Relaxed structures from a DFT study of Al(CH3CH(CH2)CH3)2Cl adsorbed on Al-terminated θ-CuAl2(001)

They can include metastable forms and reference structures, such as a clean host or a free molecule. Learned potentials proposed many of the starting structures, and made any amorphous part.

A slab (Al81C8ClCu30H18), relaxed in rev-vdW-DF2 with the first 60 atoms held:
138
Lattice="13.5152 0 0 0 13.5152 0 0 0 27.5" pbc="T T F"
Al 2.275 0.068 6
Al 5.474 0.428 6
Al 13.447 2.275 6
Al 3.131 2.635 6
Al 7.681 2.771 6
Al 10.88 3.131 6
Al 5.338 4.978 6
Al 8.537 5.338 6
Al 13.087 5.474 6
Al 2.771 5.834 6
Al 10.744 7.681 6
Al 0.428 8.041 6
Al 4.978 8.177 6
Al 8.177 8.537 6
Al 2.635 10.384 6
Al 5.834 10.744 6
Al 10.384 10.88 6
Al 0.068 11.24 6
Al 8.041 13.087 6
Al 11.24 13.447 6
Cu 0 0 7.218
Cu 9.461 1.352 7.218
Cu 5.406 2.703 7.218
Cu 1.352 4.055 7.218
Cu 10.812 5.406 7.218
Cu 6.758 6.758 7.218
Cu 2.703 8.109 7.218
Cu 12.164 9.461 7.218
Cu 8.109 10.812 7.218
Cu 4.055 12.164 7.218
Al 3.987 0.924 8.435
Al 7.186 1.284 8.435
Al 11.736 1.419 8.435
Al 1.419 1.779 8.435
Al 9.393 3.627 8.435
Al 12.591 3.987 8.435
Al 3.627 4.122 8.435
Al 6.826 4.482 8.435
Al 1.284 6.33 8.435
Al 4.482 6.69 8.435
Al 9.033 6.826 8.435
Al 12.232 7.186 8.435
Al 6.69 9.033 8.435
Al 9.889 9.393 8.435
Al 0.924 9.529 8.435
Al 4.122 9.889 8.435
Al 12.096 11.736 8.435
Al 1.779 12.096 8.435
Al 6.33 12.232 8.435
Al 9.529 12.591 8.435
Cu 0 0 9.653
Cu 9.461 1.352 9.653
Cu 5.406 2.703 9.653
Cu 1.352 4.055 9.653
Cu 10.812 5.406 9.653
Cu 6.758 6.758 9.653
Cu 2.703 8.109 9.653
Cu 12.164 9.461 9.653
Cu 8.109 10.812 9.653
Cu 4.055 12.164 9.653
Al 5.484 0.424 10.819
Al 13.485 2.26 10.85
Al 3.098 2.595 10.795
Al 7.692 2.783 10.814
Al 10.935 3.115 10.791
Al 5.328 4.984 10.811
Al 8.529 5.318 10.812
Al 13.102 5.503 10.795
Al 2.797 5.828 10.802
Al 10.735 7.688 10.812
Al 0.43 8.045 10.83
Al 4.979 8.195 10.817
Al 8.193 8.531 10.82
Al 2.615 10.404 10.795
Al 5.819 10.731 10.811
Al 10.391 10.894 10.812
Al 0.094 11.239 10.801
Al 8.026 13.091 10.814
Al 11.243 13.417 10.807
Al 2.25 0.069 10.868
Cu 9.482 1.345 12.125
Cu 5.411 2.698 12.124
Cu 1.37 4.065 12.102
Cu 10.819 5.399 12.12
Cu 6.761 6.765 12.13
Cu 2.705 8.11 12.123
Cu 12.181 9.461 12.126
Cu 8.105 10.805 12.127
Cu 4.034 12.194 12.134
Cu 0.023 13.49 12.134
Al 3.82 1.014 13.004
Al 0.986 9.687 13.033
Al 7.188 1.235 13.091
Al 11.77 1.459 13.06
Al 9.354 3.632 13.072
Al 12.602 3.962 13.063
Al 3.631 4.138 13.086
Al 6.86 4.472 13.099
Al 1.249 6.343 13.078
Al 4.465 6.624 13.079
Al 9.056 6.872 13.078
Al 12.28 7.17 13.089
Al 6.592 9.066 13.068
Al 9.894 9.359 13.087
Al 4.105 9.919 13.105
Al 12.079 11.736 13.097
Al 6.336 12.27 13.089
Al 9.582 12.565 13.088
Al 1.185 1.901 13.346
Al 1.82 12.18 13.338
H 11.489 1.356 15.27
H 3.294 3.41 15.337
Cl 2.11 12.58 15.637
Al 1.142 1.246 15.925
H 1.077 4.344 15.947
H 2.335 5.594 16.113
H 12.471 3.398 16.263
C 11.61 1.394 16.389
C 3.057 3.553 16.426
H 10.707 3.384 16.509
C 1.978 4.63 16.513
H 12.803 13.111 16.486
H 9.443 1.203 16.643
H 4.716 4.962 16.649
H 10.322 13.165 16.633
C 12.912 0.669 16.73
C 11.646 2.871 16.771
C 10.372 0.7 16.961
H 3.411 1.503 17.036
C 2.56 2.205 16.964
H 5.148 3.263 16.982
C 4.355 4.018 17.09
H 1.679 4.792 17.562
H 13.062 0.71 17.829
H 11.8 2.98 17.858
H 2.197 2.348 18.001
H 10.403 0.706 18.063
H 4.195 4.186 18.168

A slab (Al81C8ClCu30H18), relaxed in rev-vdW-DF2 with the first 60 atoms held:
138
Lattice="13.5152 0 0 0 13.5152 0 0 0 27.5" pbc="T T F"
Al 2.275 0.068 6
Al 5.474 0.428 6
Al 13.447 2.275 6
Al 3.131 2.635 6
Al 7.681 2.771 6
Al 10.88 3.131 6
Al 5.338 4.978 6
Al 8.537 5.338 6
Al 13.087 5.474 6
Al 2.771 5.834 6
Al 10.744 7.681 6
Al 0.428 8.041 6
Al 4.978 8.177 6
Al 8.177 8.537 6
Al 2.635 10.384 6
Al 5.834 10.744 6
Al 10.384 10.88 6
Al 0.068 11.24 6
Al 8.041 13.087 6
Al 11.24 13.447 6
Cu 0 0 7.218
Cu 9.461 1.352 7.218
Cu 5.406 2.703 7.218
Cu 1.352 4.055 7.218
Cu 10.812 5.406 7.218
Cu 6.758 6.758 7.218
Cu 2.703 8.109 7.218
Cu 12.164 9.461 7.218
Cu 8.109 10.812 7.218
Cu 4.055 12.164 7.218
Al 3.987 0.924 8.435
Al 7.186 1.284 8.435
Al 11.736 1.419 8.435
Al 1.419 1.779 8.435
Al 9.393 3.627 8.435
Al 12.591 3.987 8.435
Al 3.627 4.122 8.435
Al 6.826 4.482 8.435
Al 1.284 6.33 8.435
Al 4.482 6.69 8.435
Al 9.033 6.826 8.435
Al 12.232 7.186 8.435
Al 6.69 9.033 8.435
Al 9.889 9.393 8.435
Al 0.924 9.529 8.435
Al 4.122 9.889 8.435
Al 12.096 11.736 8.435
Al 1.779 12.096 8.435
Al 6.33 12.232 8.435
Al 9.529 12.591 8.435
Cu 0 0 9.653
Cu 9.461 1.352 9.653
Cu 5.406 2.703 9.653
Cu 1.352 4.055 9.653
Cu 10.812 5.406 9.653
Cu 6.758 6.758 9.653
Cu 2.703 8.109 9.653
Cu 12.164 9.461 9.653
Cu 8.109 10.812 9.653
Cu 4.055 12.164 9.653
Al 2.292 0.091 10.8
Al 13.45 2.276 10.826
Al 3.127 2.61 10.801
Al 7.691 2.808 10.78
Al 10.914 3.12 10.804
Al 5.319 4.976 10.815
Al 8.534 5.332 10.809
Al 13.095 5.489 10.809
Al 2.791 5.824 10.812
Al 10.732 7.684 10.814
Al 0.426 8.023 10.815
Al 4.978 8.181 10.816
Al 8.201 8.523 10.808
Al 2.627 10.397 10.816
Al 5.819 10.707 10.782
Al 10.399 10.896 10.806
Al 0.097 11.236 10.806
Al 8.008 13.098 10.809
Al 11.243 13.431 10.805
Al 5.46 0.433 10.863
Cu 0.01 0.004 12.116
Cu 9.478 1.345 12.112
Cu 5.396 2.679 12.133
Cu 1.352 4.053 12.119
Cu 10.814 5.401 12.123
Cu 6.754 6.752 12.127
Cu 2.706 8.109 12.129
Cu 12.179 9.457 12.123
Cu 8.13 10.798 12.108
Cu 4.067 12.191 12.136
Al 7.215 1.264 13.039
Al 1.535 1.747 13.048
Al 6.37 12.226 13.035
Al 11.757 1.455 13.092
Al 9.341 3.636 13.056
Al 12.582 3.94 13.087
Al 3.631 4.131 13.097
Al 6.857 4.463 13.082
Al 1.245 6.334 13.083
Al 4.463 6.622 13.089
Al 9.04 6.853 13.1
Al 12.276 7.167 13.086
Al 6.633 9.046 13.057
Al 9.892 9.331 13.076
Al 0.954 9.603 13.076
Al 4.158 9.891 13.091
Al 12.101 11.738 13.095
Al 1.788 12.093 13.099
Al 9.618 12.563 13.057
Al 4.014 0.914 13.286
H 7.86 10.427 15.244
Al 6.693 13.499 15.541
Cl 4.508 0.792 15.625
H 8.883 1.271 15.776
H 6.997 3.124 15.752
H 5.577 11.191 15.948
H 9.435 3.612 16.008
C 7.66 10.678 16.307
C 6.491 11.673 16.341
H 9.279 12.16 16.303
C 7.959 1.284 16.387
C 7.531 2.74 16.647
H 6.4 8.917 16.593
H 9.774 10.545 16.85
C 8.748 3.643 16.872
H 8.127 8.636 16.946
C 8.95 11.276 16.874
H 8.452 4.693 17.028
C 7.307 9.37 17.023
H 8.247 0.816 17.351
H 6.257 11.92 17.401
H 5.678 2.22 17.699
C 6.575 2.84 17.839
H 9.317 3.311 17.756
H 8.808 11.591 17.922
H 6.246 3.878 17.998
H 7.115 9.553 18.093
H 7.08 2.502 18.759

A slab (Al81C8ClCu30H18), relaxed in rev-vdW-DF2 with the first 60 atoms held:
138
Lattice="13.5152 0 0 0 13.5152 0 0 0 27.5" pbc="T T F"
Al 2.275 0.068 6
Al 5.474 0.428 6
Al 13.447 2.275 6
Al 3.131 2.635 6
Al 7.681 2.771 6
Al 10.88 3.131 6
Al 5.338 4.978 6
Al 8.537 5.338 6
Al 13.087 5.474 6
Al 2.771 5.834 6
Al 10.744 7.681 6
Al 0.428 8.041 6
Al 4.978 8.177 6
Al 8.177 8.537 6
Al 2.635 10.384 6
Al 5.834 10.744 6
Al 10.384 10.88 6
Al 0.068 11.24 6
Al 8.041 13.087 6
Al 11.24 13.447 6
Cu 0 0 7.218
Cu 9.461 1.352 7.218
Cu 5.406 2.703 7.218
Cu 1.352 4.055 7.218
Cu 10.812 5.406 7.218
Cu 6.758 6.758 7.218
Cu 2.703 8.109 7.218
Cu 12.164 9.461 7.218
Cu 8.109 10.812 7.218
Cu 4.055 12.164 7.218
Al 3.987 0.924 8.435
Al 7.186 1.284 8.435
Al 11.736 1.419 8.435
Al 1.419 1.779 8.435
Al 9.393 3.627 8.435
Al 12.591 3.987 8.435
Al 3.627 4.122 8.435
Al 6.826 4.482 8.435
Al 1.284 6.33 8.435
Al 4.482 6.69 8.435
Al 9.033 6.826 8.435
Al 12.232 7.186 8.435
Al 6.69 9.033 8.435
Al 9.889 9.393 8.435
Al 0.924 9.529 8.435
Al 4.122 9.889 8.435
Al 12.096 11.736 8.435
Al 1.779 12.096 8.435
Al 6.33 12.232 8.435
Al 9.529 12.591 8.435
Cu 0 0 9.653
Cu 9.461 1.352 9.653
Cu 5.406 2.703 9.653
Cu 1.352 4.055 9.653
Cu 10.812 5.406 9.653
Cu 6.758 6.758 9.653
Cu 2.703 8.109 9.653
Cu 12.164 9.461 9.653
Cu 8.109 10.812 9.653
Cu 4.055 12.164 9.653
Al 2.275 0.09 10.815
Al 5.482 0.427 10.809
Al 13.426 2.277 10.803
Al 3.122 2.616 10.81
Al 7.695 2.782 10.812
Al 10.907 3.115 10.8
Al 5.325 4.98 10.815
Al 8.534 5.313 10.808
Al 13.089 5.47 10.825
Al 2.79 5.822 10.805
Al 10.729 7.681 10.809
Al 0.419 8.004 10.799
Al 4.985 8.189 10.815
Al 8.194 8.525 10.81
Al 2.633 10.384 10.803
Al 5.823 10.721 10.807
Al 10.394 10.914 10.811
Al 0.111 11.224 10.773
Al 8.011 13.098 10.79
Al 11.244 13.463 10.862
Cu 13.494 0.009 12.147
Cu 9.485 1.342 12.128
Cu 5.409 2.703 12.126
Cu 1.351 4.055 12.117
Cu 10.819 5.396 12.117
Cu 6.758 6.751 12.126
Cu 2.71 8.097 12.117
Cu 12.164 9.444 12.114
Cu 8.102 10.794 12.111
Cu 4.053 12.17 12.125
Al 12.566 3.87 13.049
Al 12.114 11.695 13.044
Al 9.553 12.548 13.035
Al 3.925 0.946 13.085
Al 7.185 1.244 13.075
Al 1.434 1.783 13.102
Al 9.383 3.62 13.091
Al 3.63 4.15 13.086
Al 6.897 4.459 13.079
Al 1.242 6.338 13.082
Al 4.469 6.632 13.08
Al 9.042 6.827 13.095
Al 12.273 7.162 13.091
Al 6.63 9.043 13.083
Al 9.865 9.314 13.07
Al 0.948 9.553 13.053
Al 4.145 9.883 13.1
Al 1.766 12.037 13.056
Al 6.347 12.284 13.058
Al 11.714 1.402 13.286
H 13.208 10.808 15.334
H 7.622 12.168 15.387
Al 10.878 12.23 15.486
Cl 11.418 0.967 15.644
H 0.513 13.481 15.932
H 8.533 0.874 16.031
C 12.492 11.183 16.089
H 1.639 12.112 16.12
C 7.915 12.328 16.448
H 11.989 10.27 16.468
H 9.283 10.649 16.541
H 6.845 0.712 16.582
C 9.323 11.753 16.633
C 0.899 12.74 16.648
C 7.866 0.318 16.71
H 6.878 10.515 17.088
H 5.864 11.98 17.128
C 13.3 11.86 17.22
C 6.881 11.594 17.307
H 1.432 13.283 17.444
H 1.049 10.133 17.611
H 8.186 0.542 17.742
H 9.664 11.945 17.673
H 12.631 12.508 17.821
C 0.378 10.809 18.167
H 7.107 11.72 18.379
H 13.106 10.197 18.63
H 0.963 11.281 18.972

A slab (Al81C8ClCu30H18), relaxed in rev-vdW-DF2 with the first 60 atoms held:
138
Lattice="13.5152 0 0 0 13.5152 0 0 0 27.5" pbc="T T F"
Al 2.275 0.068 6
Al 5.474 0.428 6
Al 13.447 2.275 6
Al 3.131 2.635 6
Al 7.681 2.771 6
Al 10.88 3.131 6
Al 5.338 4.978 6
Al 8.537 5.338 6
Al 13.087 5.474 6
Al 2.771 5.834 6
Al 10.744 7.681 6
Al 0.428 8.041 6
Al 4.978 8.177 6
Al 8.177 8.537 6
Al 2.635 10.384 6
Al 5.834 10.744 6
Al 10.384 10.88 6
Al 0.068 11.24 6
Al 8.041 13.087 6
Al 11.24 13.447 6
Cu 0 0 7.218
Cu 9.461 1.352 7.218
Cu 5.406 2.703 7.218
Cu 1.352 4.055 7.218
Cu 10.812 5.406 7.218
Cu 6.758 6.758 7.218
Cu 2.703 8.109 7.218
Cu 12.164 9.461 7.218
Cu 8.109 10.812 7.218
Cu 4.055 12.164 7.218
Al 3.987 0.924 8.435
Al 7.186 1.284 8.435
Al 11.736 1.419 8.435
Al 1.419 1.779 8.435
Al 9.393 3.627 8.435
Al 12.591 3.987 8.435
Al 3.627 4.122 8.435
Al 6.826 4.482 8.435
Al 1.284 6.33 8.435
Al 4.482 6.69 8.435
Al 9.033 6.826 8.435
Al 12.232 7.186 8.435
Al 6.69 9.033 8.435
Al 9.889 9.393 8.435
Al 0.924 9.529 8.435
Al 4.122 9.889 8.435
Al 12.096 11.736 8.435
Al 1.779 12.096 8.435
Al 6.33 12.232 8.435
Al 9.529 12.591 8.435
Cu 0 0 9.653
Cu 9.461 1.352 9.653
Cu 5.406 2.703 9.653
Cu 1.352 4.055 9.653
Cu 10.812 5.406 9.653
Cu 6.758 6.758 9.653
Cu 2.703 8.109 9.653
Cu 12.164 9.461 9.653
Cu 8.109 10.812 9.653
Cu 4.055 12.164 9.653
Al 2.281 0.096 10.806
Al 5.493 0.425 10.814
Al 13.426 2.292 10.801
Al 3.121 2.626 10.817
Al 7.692 2.792 10.811
Al 10.907 3.127 10.8
Al 5.34 4.979 10.819
Al 8.54 5.322 10.818
Al 2.817 5.818 10.778
Al 10.71 7.691 10.783
Al 0.413 8.008 10.805
Al 4.991 8.198 10.811
Al 8.186 8.531 10.812
Al 2.623 10.398 10.807
Al 5.829 10.731 10.815
Al 10.394 10.915 10.803
Al 0.088 11.243 10.802
Al 8.027 13.094 10.809
Al 11.239 13.45 10.825
Al 13.079 5.457 10.861
Cu -0.001 0.011 12.115
Cu 9.466 1.352 12.119
Cu 5.408 2.704 12.128
Cu 1.331 4.066 12.133
Cu 10.839 5.391 12.135
Cu 6.765 6.755 12.13
Cu 2.712 8.125 12.112
Cu 12.169 9.484 12.105
Cu 8.112 10.812 12.123
Cu 4.06 12.175 12.123
Al 11.772 1.537 13.048
Al 1.274 6.368 13.014
Al 12.242 7.221 13.036
Al 3.914 0.951 13.075
Al 7.185 1.245 13.083
Al 1.426 1.787 13.099
Al 9.382 3.629 13.096
Al 3.634 4.165 13.088
Al 6.892 4.463 13.09
Al 4.47 6.647 13.076
Al 9.057 6.855 13.091
Al 6.65 9.043 13.093
Al 9.878 9.341 13.058
Al 0.95 9.621 13.05
Al 4.168 9.889 13.09
Al 12.056 11.765 13.08
Al 1.78 12.102 13.097
Al 6.349 12.278 13.084
Al 9.569 12.582 13.092
Al 12.613 4.014 13.293
H 11.649 9.422 15.264
Al 13.438 6.73 15.516
Cl 12.823 4.481 15.627
H 2.238 7.81 15.684
H 2.427 6.063 15.783
H 10.986 7.153 16.145
C 1.808 6.904 16.156
C 11.774 9.171 16.338
H 0.406 9.625 16.271
C 11.927 7.648 16.452
H 9.618 9.166 16.686
H 12.898 11.008 16.72
C 13.016 9.918 16.83
H 10.387 10.755 16.943
C 10.521 9.667 17.068
H 12.068 7.375 17.52
H 3.769 8.255 17.559
H 4.106 6.513 17.683
C 1.984 6.999 17.686
H 13.2 9.706 17.897
H 2.095 4.849 18.007
C 3.442 7.319 18.036
H 1.359 7.832 18.06
H 10.591 9.455 18.147
H 0.461 5.512 18.224
C 1.531 5.717 18.387
H 3.583 7.422 19.124
H 1.696 5.777 19.474
